Relaxed structures from a DFT study of one Sc atom on free-standing monolayer 1H-WSe2 with one W vacancy

They can include metastable forms and reference structures, such as a clean host or a free molecule. Learned potentials proposed many of the starting structures, and made any amorphous part.

A slab (ScSe54W26, net moment 1 μB), relaxed in r2SCAN+rVV10:
81
Lattice="14.8463 8.5715 0 -14.8463 8.5715 0 0 0 17" pbc="T T F"
Se -6.595 7.61 6.236
Se -3.295 7.627 6.236
Se 3.293 7.627 6.236
Se 6.593 7.61 6.236
Se -4.96 10.477 6.236
Se 4.958 10.477 6.237
Se -3.257 1.879 6.34
Se 3.255 1.88 6.338
Se -4.938 4.747 6.256
Se 4.936 4.748 6.256
Se -8.246 4.76 6.257
Se -1.649 4.769 6.282
Se 1.646 4.769 6.282
Se 8.244 4.76 6.257
Se -9.893 7.613 6.282
Se -0.001 7.623 6.257
Se 9.893 7.614 6.284
Se -8.268 10.473 6.256
Se -1.645 10.494 6.255
Se 1.642 10.494 6.256
Se 8.266 10.473 6.256
Se -3.307 13.332 6.283
Se 3.306 13.331 6.281
Se -0.002 13.384 6.339
Se -0.001 1.849 6.55
Se -13.245 7.646 6.548
Se 13.247 7.648 6.555
W -4.952 2.858 7.945
W 4.949 2.858 7.944
W -6.586 5.712 7.913
W -3.309 5.744 7.923
W -0.002 5.74 7.95
W 3.306 5.744 7.923
W 6.584 5.711 7.913
W -8.219 8.564 7.923
W -4.95 8.571 7.899
W -1.655 8.585 7.912
W 1.653 8.584 7.913
W 4.947 8.571 7.899
W 8.217 8.564 7.924
W -6.609 11.419 7.913
W -3.322 11.406 7.923
W -0.002 11.426 7.944
W 3.319 11.407 7.923
W 6.607 11.418 7.913
W -1.676 2.954 8.011
W 1.675 2.953 8.01
W -9.877 5.701 7.95
W 9.874 5.701 7.951
W -11.452 8.546 8.01
W 11.45 8.546 8.013
W -1.721 14.215 8.012
W 1.72 14.215 8.01
Se -3.328 1.922 9.638
Se 3.326 1.92 9.636
Se -8.215 4.742 9.588
Se 8.213 4.742 9.589
Se -4.953 4.777 9.593
Se 4.95 4.776 9.592
Se -1.684 4.877 9.638
Se 1.682 4.876 9.637
Se -9.783 7.591 9.637
Se -6.57 7.612 9.58
Se -3.309 7.649 9.579
Se 3.307 7.648 9.58
Se 6.567 7.611 9.58
Se 9.78 7.59 9.639
Se -0.001 7.658 9.588
Se -8.235 10.471 9.592
Se -4.971 10.454 9.579
Se -1.662 10.466 9.593
Se 1.66 10.466 9.592
Se 4.968 10.454 9.579
Se 8.233 10.471 9.593
Se -3.383 13.246 9.638
Se 3.38 13.247 9.638
Se 0 13.301 9.636
Se -0.001 2.254 9.843
Se -12.897 7.445 9.841
Se 12.891 7.443 9.849
Sc -0.002 0 10.764

A slab (ScSe54W26, net moment 1 μB), relaxed in r2SCAN+rVV10:
81
Lattice="14.8463 8.5715 0 -14.8463 8.5715 0 0 0 17" pbc="T T F"
Se 0.017 2.054 6.129
Se -4.942 4.738 6.212
Se -1.656 4.822 6.179
Se 1.663 4.813 6.192
Se 4.949 4.758 6.214
Se -6.586 7.608 6.22
Se -3.294 7.639 6.219
Se 3.292 7.648 6.215
Se 6.58 7.621 6.228
Se 0.002 7.66 6.219
Se -11.553 10.437 6.244
Se -8.238 10.466 6.228
Se -4.933 10.493 6.247
Se 8.251 10.469 6.231
Se -9.903 7.599 6.272
Se 9.872 7.582 6.276
Se 11.61 10.394 6.288
Se -1.636 10.515 6.296
Se 1.633 10.522 6.298
Se 4.929 10.507 6.253
Se -6.582 13.331 6.261
Se 6.576 13.336 6.261
Se -3.248 13.371 6.38
Se 3.226 13.387 6.371
Se -0.012 13.389 6.472
Se 1.509 16.268 6.633
Se -1.532 16.25 6.709
W -1.566 2.949 7.852
W 1.667 2.918 7.853
W -6.578 5.704 7.891
W -3.302 5.724 7.873
W -0.005 5.744 7.864
W 3.304 5.742 7.876
W 6.582 5.71 7.894
W -8.216 8.56 7.901
W -4.945 8.568 7.891
W -1.651 8.568 7.908
W 1.654 8.571 7.909
W 4.933 8.58 7.896
W 8.209 8.572 7.91
W -9.892 11.43 7.887
W -6.603 11.415 7.91
W 6.608 11.421 7.911
W 9.909 11.417 7.89
W -9.884 5.715 7.973
W 9.863 5.702 7.985
W 11.436 8.481 7.999
W -11.457 8.58 7.981
W -3.323 11.409 7.969
W -0.004 11.394 8.015
W 3.312 11.429 7.969
W -1.676 14.206 8.182
W 1.645 14.239 8.156
Se 0.006 1.886 9.423
Se -3.232 1.932 9.526
Se -1.641 4.805 9.545
Se 1.645 4.795 9.534
Se 4.933 4.765 9.55
Se 3.295 1.974 9.56
Se -8.197 4.747 9.584
Se -4.927 4.749 9.55
Se 8.184 4.733 9.592
Se -9.787 7.624 9.626
Se -6.569 7.6 9.56
Se -3.306 7.602 9.556
Se 0.002 7.608 9.562
Se 3.301 7.61 9.565
Se 6.556 7.611 9.563
Se 9.742 7.602 9.649
Se -4.987 10.434 9.592
Se -1.69 10.404 9.627
Se 1.687 10.41 9.625
Se -8.253 10.47 9.563
Se 4.981 10.454 9.592
Se 8.264 10.481 9.57
Se -3.417 13.236 9.71
Se 3.389 13.275 9.695
Se -12.89 7.659 9.844
Se 0.003 13.129 9.832
Se 12.806 7.575 9.93
Sc 0.006 15.405 10.871

A slab (ScSe54W26, net moment 1 μB), relaxed in r2SCAN+rVV10:
81
Lattice="14.8463 8.5715 0 -14.8463 8.5715 0 0 0 17" pbc="T T F"
Sc -14.845 8.57 6.235
Se -12.89 7.441 7.148
Se -0.001 2.25 7.162
Se 12.896 7.446 7.161
Se -3.329 1.921 7.367
Se 3.325 1.921 7.363
Se -8.214 4.742 7.412
Se 8.213 4.743 7.412
Se -4.953 4.776 7.409
Se 4.95 4.777 7.408
Se -1.685 4.875 7.364
Se 1.682 4.876 7.363
Se -9.781 7.59 7.362
Se -6.569 7.611 7.421
Se -3.309 7.648 7.421
Se 3.307 7.648 7.421
Se 6.568 7.612 7.421
Se 9.781 7.592 7.364
Se -0.001 7.658 7.412
Se -8.235 10.471 7.408
Se -4.971 10.454 7.421
Se -1.662 10.466 7.408
Se 1.66 10.466 7.408
Se 4.969 10.454 7.422
Se 8.233 10.471 7.409
Se -3.383 13.247 7.363
Se 3.382 13.245 7.361
Se -0.002 13.302 7.363
W -1.677 2.953 8.992
W 1.675 2.953 8.991
W -9.876 5.701 9.05
W -11.452 8.545 8.987
W 11.45 8.547 8.992
W -1.722 14.215 8.991
W 1.72 14.215 8.987
W -4.952 2.858 9.058
W 4.949 2.858 9.055
W -6.586 5.712 9.088
W -3.309 5.744 9.078
W -0.001 5.74 9.05
W 3.306 5.744 9.077
W 6.584 5.711 9.088
W 9.874 5.701 9.051
W -8.219 8.564 9.077
W -4.95 8.571 9.101
W -1.655 8.585 9.087
W 1.653 8.585 9.088
W 4.948 8.571 9.101
W 8.217 8.564 9.078
W -6.609 11.418 9.088
W -3.321 11.407 9.077
W -0.001 11.427 9.055
W 3.32 11.407 9.077
W 6.607 11.418 9.088
Se -13.251 7.649 10.443
Se -0.002 1.851 10.454
Se 13.243 7.647 10.453
Se -3.258 1.88 10.664
Se -4.938 4.748 10.746
Se 4.935 4.747 10.744
Se -8.246 4.76 10.744
Se -1.648 4.77 10.72
Se 1.646 4.769 10.719
Se 8.244 4.76 10.744
Se -9.895 7.614 10.717
Se -0.001 7.623 10.743
Se 9.891 7.613 10.719
Se -11.591 10.449 10.661
Se -8.268 10.473 10.744
Se -1.644 10.495 10.744
Se 1.642 10.495 10.744
Se 8.265 10.473 10.746
Se -3.307 13.331 10.719
Se 3.304 13.333 10.717
Se 0 13.384 10.66
Se -6.595 7.61 10.765
Se -3.294 7.628 10.765
Se 3.292 7.627 10.764
Se 6.593 7.61 10.765
Se -4.96 10.477 10.764
Se 4.957 10.477 10.764

A slab (ScSe54W26, net moment 1 μB), relaxed in r2SCAN+rVV10:
81
Lattice="14.8463 8.5715 0 -14.8463 8.5715 0 0 0 17" pbc="T T F"
Sc 0.004 15.406 6.129
Se 12.809 7.579 7.073
Se -12.881 7.655 7.14
Se 0.002 13.128 7.164
Se -3.417 13.238 7.289
Se 3.39 13.272 7.301
Se 3.294 1.974 7.437
Se -8.197 4.746 7.415
Se -4.927 4.748 7.449
Se 8.184 4.734 7.407
Se 4.933 4.765 7.448
Se -9.786 7.623 7.371
Se -6.568 7.6 7.437
Se -3.307 7.602 7.442
Se 0.001 7.608 7.435
Se 3.302 7.609 7.434
Se 6.557 7.611 7.437
Se 9.744 7.603 7.352
Se -4.987 10.436 7.406
Se -1.69 10.403 7.371
Se 1.688 10.409 7.372
Se -8.254 10.47 7.434
Se 4.982 10.452 7.407
Se 8.264 10.48 7.431
Se -3.234 1.932 7.476
Se -1.642 4.804 7.454
Se 1.645 4.795 7.464
Se 0.004 1.883 7.579
W -1.673 14.206 8.815
W 1.646 14.239 8.837
W -9.885 5.715 9.024
W 9.864 5.703 9.015
W 11.435 8.482 9.004
W -11.46 8.579 9.013
W -3.322 11.411 9.029
W -0.004 11.393 8.982
W 3.313 11.428 9.028
W -1.567 2.949 9.148
W 1.666 2.917 9.146
W -6.578 5.704 9.107
W -3.302 5.725 9.125
W -0.005 5.744 9.134
W 3.304 5.74 9.123
W 6.582 5.71 9.105
W -8.216 8.561 9.096
W -4.945 8.569 9.106
W -1.651 8.568 9.089
W 1.654 8.57 9.089
W 4.933 8.579 9.103
W 8.21 8.571 9.091
W -9.893 11.429 9.11
W -6.604 11.415 9.088
W 6.607 11.42 9.088
W 9.909 11.418 9.111
Se -1.527 16.253 10.287
Se 1.503 16.271 10.355
Se -0.009 13.389 10.524
Se -3.246 13.373 10.619
Se 3.225 13.387 10.624
Se -9.905 7.6 10.724
Se 9.872 7.581 10.726
Se 11.609 10.396 10.714
Se -4.933 10.494 10.75
Se -1.636 10.516 10.702
Se 1.633 10.522 10.699
Se 4.928 10.506 10.745
Se -6.582 13.33 10.738
Se 6.574 13.337 10.737
Se -4.943 4.74 10.787
Se -1.656 4.824 10.82
Se 1.663 4.812 10.806
Se 4.949 4.757 10.784
Se -6.587 7.609 10.778
Se -3.294 7.64 10.779
Se 3.292 7.647 10.783
Se 6.579 7.62 10.771
Se 0.002 7.66 10.779
Se -11.554 10.435 10.752
Se -8.239 10.466 10.769
Se 8.25 10.469 10.769
Se 0.016 2.056 10.871

A slab (ScSe54W26, net moment 1 μB), relaxed in r2SCAN+rVV10:
81
Lattice="14.8463 8.5715 0 -14.8463 8.5715 0 0 0 17" pbc="T T F"
Se -0.001 2.021 6.821
Se -8.227 4.749 6.836
Se 8.225 4.749 6.836
Se -4.941 4.759 6.832
Se -1.659 4.823 6.816
Se 1.657 4.823 6.816
Se 4.939 4.759 6.831
Se -13.097 7.56 6.821
Se -9.841 7.596 6.816
Se -6.584 7.611 6.83
Se -3.301 7.636 6.83
Se -0.001 7.645 6.836
Se 3.299 7.636 6.829
Se 6.582 7.611 6.83
Se 9.839 7.596 6.816
Se 13.095 7.561 6.821
Se -8.255 10.469 6.832
Se -4.964 10.467 6.83
Se -1.653 10.485 6.831
Se 1.651 10.485 6.831
Se 4.962 10.467 6.83
Se 8.253 10.469 6.831
Se -3.349 13.295 6.816
Se 3.347 13.295 6.816
Se -3.285 1.895 6.856
Se 3.283 1.895 6.856
Se -0.001 13.351 6.856
Sc -0.001 0 8.5
W -4.948 2.856 8.5
W 4.946 2.856 8.5
W -1.658 2.961 8.5
W 1.656 2.961 8.5
W -9.876 5.701 8.5
W -6.581 5.711 8.5
W -3.303 5.737 8.5
W -0.001 5.74 8.5
W 3.301 5.737 8.5
W 6.579 5.711 8.5
W 9.874 5.701 8.5
W -11.455 8.526 8.5
W 11.453 8.526 8.5
W -8.228 8.562 8.5
W -4.95 8.571 8.5
W -1.657 8.589 8.5
W 1.655 8.589 8.5
W 4.948 8.571 8.5
W 8.226 8.562 8.5
W -6.611 11.414 8.5
W -3.319 11.415 8.5
W -0.001 11.431 8.5
W 3.317 11.415 8.5
W 6.609 11.414 8.5
W -1.737 14.227 8.5
W 1.735 14.227 8.5
Se -3.284 1.895 10.144
Se 3.282 1.895 10.144
Se -0.001 13.351 10.144
Se -0.001 2.021 10.178
Se -8.227 4.749 10.165
Se 8.225 4.749 10.165
Se -4.941 4.759 10.169
Se -1.659 4.822 10.184
Se 1.657 4.823 10.184
Se 4.939 4.759 10.169
Se -13.097 7.56 10.178
Se -9.842 7.596 10.184
Se -6.584 7.611 10.171
Se -3.301 7.635 10.17
Se -0.001 7.644 10.164
Se 3.299 7.636 10.17
Se 6.582 7.612 10.17
Se 9.84 7.596 10.184
Se 13.095 7.561 10.178
Se -8.256 10.469 10.169
Se -4.964 10.467 10.171
Se -1.653 10.485 10.169
Se 1.651 10.485 10.169
Se 4.962 10.467 10.17
Se 8.254 10.469 10.169
Se -3.348 13.295 10.184
Se 3.347 13.295 10.184
